Relaxed structures from a DFT study of an O vacancy near the interface of SiO2 on Si3N4

They can include metastable forms and reference structures, such as a clean host or a free molecule. Learned potentials proposed many of the starting structures, and made any amorphous part.

A periodic cell (H22N162O149Si194, charge +2), relaxed in HSE06:
527
Lattice="11.3 11.3 0 -11.3 11.3 0 0.0291 0.0511 25.4063" pbc="T T T"
Si 0.939 8.04 0.089
O 6.221 10.038 0.093
Si 6.817 8.532 0.229
O -5.019 10.194 0.174
O -2.248 5.892 0.349
Si -4.513 8.649 0.261
Si 3.219 9.66 0.326
Si -8.098 9.757 0.31
O 10.485 10.602 0.274
O -2.276 17.179 0.328
O 4.457 5.465 0.361
N 1.754 6.608 0.417
O -0.967 10.671 0.375
N 1.76 17.795 0.364
N -0.662 7.951 0.489
N -0.607 19.191 0.45
Si -1.615 2.376 0.643
Si -1.812 13.662 0.745
N 4.114 8.228 0.843
N -7.122 8.396 0.829
O 4.974 17.232 0.788
O -0.196 3.135 0.901
N 1.621 9.367 0.873
O -0.342 14.303 0.948
N 1.666 20.591 0.886
Si 1.217 2.272 0.951
O 2.639 3.097 1.006
N 3.797 11.096 1.05
N -7.537 11.185 1.093
Si 1.07 13.405 1.058
Si -4.621 15.586 1.073
Si 6.117 16.113 1.062
N -2.996 3.15 1.236
Si 3.751 4.282 1.282
Si -5.815 10.929 1.332
Si 5.529 10.877 1.255
Si 3.466 15.151 1.31
Si -1.316 6.632 1.44
N -3.207 14.494 1.423
Si -1.298 17.921 1.404
N 6.321 12.297 1.574
O 2.503 13.883 1.649
N -6.099 14.791 1.664
N 5.085 14.8 1.678
N 6.545 7.872 1.8
Si 10.732 11.244 1.78
N -5.036 12.333 1.752
N 9.37 12.288 1.765
N -4.711 7.989 1.853
Si -0.739 11.223 1.923
N -2.08 12.326 1.902
N -0.064 5.577 2.017
Si 1.542 6.222 2.034
Si 7.826 12.925 1.998
N -0.114 16.814 2.025
Si 1.51 17.453 1.985
N 0.813 1.066 2.114
N 0.636 12.242 2.202
Si -3.583 12.931 2.264
N 2.719 16.289 2.336
N 2.821 5.133 2.411
N -4.2 5.296 2.412
Si -6.305 8.435 2.406
Si 4.988 8.381 2.387
N -4.188 16.571 2.443
Si 1.261 9.275 2.608
Si 1.291 20.517 2.58
Si 5.551 13.443 2.666
Si -3.253 3.915 2.771
N 5.201 10.026 2.77
N -6.148 10.08 2.834
Si -5.847 13.472 2.779
N -0.282 21.211 2.81
N -2.175 7.113 2.905
N -0.361 9.849 2.862
Si -7.598 11.049 2.88
Si 3.769 11.026 2.86
Si -3.941 18.214 2.943
N -2.186 18.412 2.875
H -1.054 20.564 2.923
Si -3.936 6.933 2.961
H -1.066 9.132 2.99
N 1.445 7.627 3.119
N 1.432 18.867 3.094
Si -3.323 15.289 3.153
N 7.107 13.842 3.346
Si -0.3 4.646 3.444
H 3.608 6.868 3.516
N -8.949 10.218 3.513
N 2.38 10.234 3.497
Si -0.311 15.916 3.483
H 3.628 18.159 3.488
N 0.943 3.463 3.638
N -7.103 12.628 3.606
N 4.329 12.57 3.585
N -4.306 13.878 3.573
N -1.789 3.87 3.706
N -6.928 7.502 3.713
N 4.372 7.492 3.722
N 0.888 14.73 3.739
Si 0.739 1.733 3.786
Si 0.724 13.002 3.837
N -1.763 15.071 3.819
Si 2.391 15.55 3.842
Si 2.415 4.304 3.86
H -1.561 1.816 4.015
H -1.511 13.238 4.165
N -0.797 1.289 4.404
N -0.816 12.565 4.449
Si -1.662 6.711 4.54
Si -1.665 18.017 4.496
N -0.144 6.011 4.641
N 6.804 7.343 4.564
N -4.492 7.374 4.585
N -0.165 17.292 4.65
N 2.394 16.968 4.734
Si 1.328 18.226 4.742
N 2.388 5.702 4.775
Si 1.321 6.96 4.768
N -9.374 12.462 4.92
N 1.986 12.455 4.889
N 3.426 3.555 5.009
N 3.448 14.834 4.972
N -2.919 16.778 5.03
N -2.875 5.544 5.104
Si -9.423 10.729 5.11
Si 1.909 10.737 5.112
Si -7.823 13.188 5.135
Si 3.555 13.171 5.08
Si -6.072 7.212 5.176
Si 5.226 7.202 5.182
H 7.422 13.741 5.178
H -3.807 13.732 5.286
Si -2.266 4.01 5.436
Si -2.211 15.323 5.562
N 0.342 10.415 5.672
Si 10.293 11.602 5.744
N 0.316 21.688 5.658
N -2.049 7.769 5.846
Si -1.012 11.599 5.789
N -2.065 19.019 5.835
Si -3.528 6.836 5.923
N 8.069 13.995 5.93
Si -3.54 18.095 5.896
Si 3.29 5.011 5.998
N 4.859 5.661 6.031
N -3.156 13.992 6.034
Si 3.301 16.29 5.961
N 4.857 16.971 6.022
N 1.843 7.719 6.25
N -8.231 10.14 6.225
N 3.088 10.141 6.225
N 8.93 10.657 6.238
N 1.846 18.994 6.225
N -2.377 10.672 6.271
H -0.459 5.002 6.36
H -5.747 10.681 6.406
H 5.565 10.661 6.399
H -0.561 16.515 6.54
N -1.122 4.287 6.632
N -6.243 8.283 6.56
N 5.065 8.272 6.56
N -7.131 12.833 6.676
N 4.199 12.831 6.653
Si -7.954 8.523 6.806
Si 3.356 8.53 6.819
N -1.2 15.778 6.802
Si -2.012 9.075 6.898
Si -2.016 20.356 6.871
Si -7.022 11.126 6.96
Si 4.3 11.131 6.954
N -0.575 0.842 7.286
N -0.571 12.146 7.32
N 2.272 5.177 7.396
N -4.307 6.55 7.395
Si 0.356 10.633 7.386
N 2.28 16.46 7.369
Si -5.509 16.554 7.441
Si 5.787 16.565 7.432
N -4.298 17.831 7.379
Si 0.329 21.919 7.37
Si 7.472 13.779 7.528
Si -3.815 13.782 7.605
N -5.227 14.83 7.645
N 6.069 14.838 7.627
N 7.696 9.148 7.711
N -3.609 9.157 7.735
Si 7.988 10.886 7.723
Si 1.829 6.801 7.773
Si 6.336 8.122 7.85
Si -3.316 10.889 7.753
Si 1.832 18.08 7.754
Si -4.977 8.133 7.856
N -0.544 9.277 7.945
N -4.5 12.165 7.921
N 6.801 12.159 7.89
N -0.557 20.553 7.931
N -9.684 11.485 8.122
N 1.636 11.512 8.129
Si -6.621 13.839 8.088
Si 4.682 13.843 8.072
Si -1.043 3.783 8.23
N 0.589 3.144 8.254
N 3.179 7.688 8.338
N 0.571 14.465 8.271
Si -1.054 15.117 8.34
N 3.168 18.981 8.328
Si 0.525 1.479 8.393
Si 0.532 12.796 8.411
N -2.371 2.705 8.483
Si 1.952 4.053 8.64
N -2.36 14.015 8.555
Si 1.959 15.359 8.632
N -7.092 10.838 8.684
N 4.22 10.841 8.677
N 4.911 5.529 8.855
N -8.031 14.384 8.872
N 3.263 14.369 8.86
N 4.903 16.831 8.85
N 0.576 18.228 8.94
N 0.583 6.954 8.956
N -2.42 11.152 9.191
N 8.878 11.154 9.164
Si -5.642 11.657 9.234
Si 5.671 11.664 9.219
Si 0.234 8.608 9.306
Si 0.227 19.886 9.294
Si 4.312 7.006 9.448
Si -8.719 10.958 9.417
Si 2.597 10.971 9.422
Si 4.304 18.307 9.444
N -5.68 8.14 9.462
N 5.636 8.13 9.459
N -1.075 4.849 9.571
Si -1.879 12.738 9.604
Si 9.403 12.752 9.568
H -6.026 16.269 9.616
H 5.281 16.276 9.609
N -6.208 13.148 9.699
N 5.102 13.154 9.685
N -1.077 16.156 9.688
N 1.68 20.836 9.849
N -0.217 1.253 9.949
N 1.688 9.553 9.854
N -0.199 12.556 9.97
H -1.94 4.856 10.089
N 1.703 4.819 10.167
Si 0.242 5.732 10.206
N 1.728 16.13 10.164
Si 0.268 17.042 10.237
N -4.833 10.639 10.291
N 6.471 10.638 10.278
H -1.848 16.024 10.324
Si -7.739 13.587 10.408
Si 3.575 13.592 10.403
N -8.899 12.286 10.643
Si -3.249 11.166 10.682
Si 8.057 11.166 10.66
N 2.42 12.29 10.655
Si -5.428 9.13 10.845
Si 5.879 9.131 10.839
N -0.391 8.687 10.896
N -0.396 19.966 10.887
N 3.868 6.481 11.032
H -2.495 7.046 11.03
N -2.854 12.859 10.99
N 8.438 12.864 10.961
N 3.876 17.791 11.034
H -2.493 18.315 11.07
Si 2.928 5.012 11.349
Si 0.646 0.848 11.355
Si 0.667 12.149 11.371
Si 2.947 16.319 11.353
Si 1.184 9.208 11.459
Si 1.175 20.5 11.455
N -7.625 14.768 11.698
N 3.687 14.771 11.696
N -0.134 6.249 11.836
Si -1.325 7.539 11.769
Si -1.319 18.828 11.785
O -4.246 8.735 11.918
O 7.062 8.738 11.911
N -6.823 9.169 11.908
N 4.482 9.161 11.903
N -0.109 17.554 11.865
N -2.587 10.738 12.23
N 8.715 10.748 12.212
Si -7.527 7.636 12.317
Si 3.771 7.628 12.313
N -10.345 10.668 12.259
N 0.972 10.672 12.268
N 2.045 8.006 12.385
N 2.048 19.314 12.394
Si -2.205 12.447 12.497
Si 9.086 12.46 12.472
N -0.512 1.584 12.575
N -0.502 12.875 12.589
O 2.234 5.411 12.773
O 2.255 16.716 12.78
Si 1.156 6.611 12.925
O -5.687 16.042 12.915
O 5.612 16.041 12.926
Si 1.177 17.916 12.948
Si -3.857 9.927 12.999
Si 7.453 9.931 12.991
N -5.202 11.056 13.025
N 6.102 11.052 13.019
Si -6.753 14.83 13.236
Si 4.546 14.828 13.242
N -1.686 8.159 13.322
Si -6.682 10.241 13.308
Si 4.628 10.232 13.305
N -1.678 19.465 13.33
H -1.121 8.976 13.522
O -8.03 11.123 13.503
O 3.286 11.122 13.508
H -1.101 20.272 13.539
O -5.864 13.542 13.569
O 5.43 13.536 13.57
N 4.657 7.045 13.749
O -3.239 12.918 13.679
O 8.055 12.924 13.659
N -6.639 7.053 13.752
Si -9.59 10.743 13.783
Si 1.727 10.745 13.79
Si -5.288 5.96 13.912
O -3.841 6.748 13.895
Si -4.777 12.438 13.949
Si 6.522 12.436 13.942
Si -5.282 17.262 13.9
O -3.84 18.059 13.885
Si 0.121 1.878 14.113
Si 0.134 13.173 14.124
O 1.205 3.066 14.157
O 1.213 14.363 14.166
O 0.844 6.885 14.503
Si -2.887 7.938 14.52
O 0.862 18.185 14.524
Si -2.883 19.242 14.522
O 3.616 3.723 14.593
N -3.728 9.437 14.647
N 7.579 9.444 14.643
O -10.378 11.86 14.606
O 0.941 11.858 14.62
O 3.617 15.023 14.6
O 1.546 9.422 14.663
O 1.533 20.727 14.671
N -6.447 9.547 14.889
N 4.86 9.536 14.888
O -1.029 2.182 15.185
Si -6.773 7.92 15.242
Si 4.523 7.91 15.241
O -1.022 13.47 15.191
O -5.106 5.157 15.318
O -5.086 16.456 15.303
Si 2.256 3.281 15.383
Si 1.541 8.021 15.443
Si 2.259 14.584 15.397
O -4.904 11.829 15.462
O 6.399 11.827 15.456
Si 1.548 19.331 15.464
Si -5.011 10.19 15.62
Si 6.293 10.189 15.619
O 3.054 7.625 15.834
O 3.064 18.938 15.843
O -2.187 7.766 15.964
O -2.193 19.063 15.969
O -8.877 13.177 16.23
O 2.435 13.179 16.244
O -5.652 7.401 16.321
O 5.634 7.383 16.328
O 1.539 4.37 16.402
O 1.529 15.663 16.414
Si -4.963 5.968 16.704
Si -4.957 17.256 16.695
Si -1.048 2.005 16.782
O -0.785 5.803 16.819
Si -1.039 13.291 16.787
O -0.792 17.101 16.831
O 0.808 8.257 16.857
O 0.825 19.554 16.882
Si -1.999 6.783 17.225
O -5.144 9.963 17.233
O 6.157 9.964 17.233
O -2.522 12.826 17.153
O 8.761 12.879 17.155
Si -2 18.088 17.238
O 0.088 0.974 17.261
O -3.468 6.086 17.323
O 0.102 12.268 17.269
O -3.472 17.39 17.333
Si 0.234 4.671 17.35
Si -9.607 12.205 17.359
Si 1.706 12.206 17.37
Si 0.225 15.967 17.368
O -0.694 3.378 17.522
O -9.34 10.586 17.493
O 1.97 10.58 17.49
O -0.71 14.671 17.522
O -5.806 16.388 17.72
O 5.481 16.434 17.749
Si 1.21 9.258 18.074
Si 1.206 20.565 18.101
O -6.584 14.079 18.417
O 4.692 14.11 18.411
Si -3.292 13.054 18.539
Si 7.984 13.096 18.541
Si -5.459 10.765 18.606
Si 5.844 10.777 18.605
O -3.979 14.521 18.59
O 7.284 14.554 18.612
O -1.64 7.496 18.656
O -4.439 11.981 18.71
O 6.861 11.994 18.695
O -9.025 12.885 18.715
O 2.276 12.875 18.734
Si -5.447 15.188 18.72
Si 5.815 15.226 18.748
O -1.649 18.807 18.664
O -0.225 20.996 18.739
O 0.669 5.101 18.839
O -0.197 9.677 18.767
O -6.91 11.46 18.764
O 4.395 11.477 18.757
O 0.654 16.39 18.852
O 2.098 8.383 19.149
Si -7.468 12.933 19.136
Si 3.837 12.95 19.144
O 2.089 19.722 19.198
Si -1.333 8.823 19.544
Si -1.329 20.134 19.557
O -2.209 12.746 19.697
O 9.059 12.797 19.705
O 8.547 9.54 19.84
O -2.74 9.567 19.783
O -5.268 9.836 19.927
O 6.028 9.854 19.933
O 3.871 6.559 20.112
O -5.487 15.931 20.152
O 5.755 15.953 20.184
O 3.841 17.892 20.225
Si 0.731 4.96 20.433
Si 2.526 7.428 20.384
Si 0.763 16.274 20.451
Si 2.499 18.788 20.474
O -7.418 13.387 20.691
O 3.915 13.395 20.697
O 1.848 15.111 20.73
O 1.792 3.785 20.758
O 1.351 6.407 20.907
Si -3.94 9.847 20.85
Si 7.341 9.863 20.882
O 1.315 17.741 20.901
Si 4.87 5.617 21
O -0.736 8.705 21.074
Si 4.84 16.93 21.084
O -0.684 20.042 21.059
O -0.696 4.616 21.183
Si -2.311 12.269 21.234
Si 8.97 12.298 21.236
O -0.645 15.843 21.199
Si 3.135 3.262 21.492
O -3.62 11.323 21.495
O 7.656 11.351 21.5
Si 3.142 14.548 21.517
O 10.223 11.363 21.63
O 2.876 8.382 21.671
O -1.049 11.331 21.658
O 2.846 19.769 21.73
O 3.992 4.577 21.873
O 5.779 6.542 21.939
O -2.306 2.424 22.019
O -5.513 6.543 22
O -4.056 8.741 22.026
O -2.328 13.7 22.002
O 3.999 15.851 21.96
O 7.158 8.775 22.084
Si -0.487 21.251 22.147
Si -0.514 9.899 22.164
Si -1.285 3.632 22.376
Si -1.246 14.862 22.369
O 1.083 21.576 22.404
O 1.07 10.081 22.492
O 2.66 13.795 22.844
O 0.041 2.904 22.907
Si -4.522 7.44 22.888
Si 6.755 7.408 22.868
Si 2.194 9.042 22.938
O -8.566 13.885 22.888
O -0.016 14.001 22.936
Si -9.138 9.217 22.973
O -3.208 17.856 23.236
O -3.219 6.569 23.312
O -1.23 20.736 23.49
O -1.994 4.403 23.614
O -1.171 9.424 23.558
O -1.942 15.683 23.59
Si 1.42 3.014 23.671
Si 1.379 14.285 23.658
O 1.406 15.959 23.746
O 3.558 6.712 23.833
O 1.302 7.791 23.791
O 1.248 19.462 23.809
O 1.621 4.699 23.933
O 3.631 17.876 24.019
O 3.165 9.636 24.08
O -8.102 9.842 24.07
Si 2.095 6.186 24.253
Si -2.908 16.721 24.343
Si -2.976 5.408 24.421
N 6.047 7.618 24.439
N -5.246 7.823 24.397
Si 2.497 16.834 24.584
H -1.674 1.945 24.674
O 1.331 1.875 24.814
H -2.037 13.308 24.772
O 1.396 13.257 24.909
O -4.312 16.051 24.933
O -4.384 4.815 25.003
Si 4.575 7.034 25.1
Si -6.636 7.183 25.143
Si -1.449 9.33 25.137
Si -1.387 20.571 25.083
O 3.314 15.565 25.175
O 8.393 8.846 25.366
O -2.942 8.888 25.351
Si 1.051 19.318 25.398
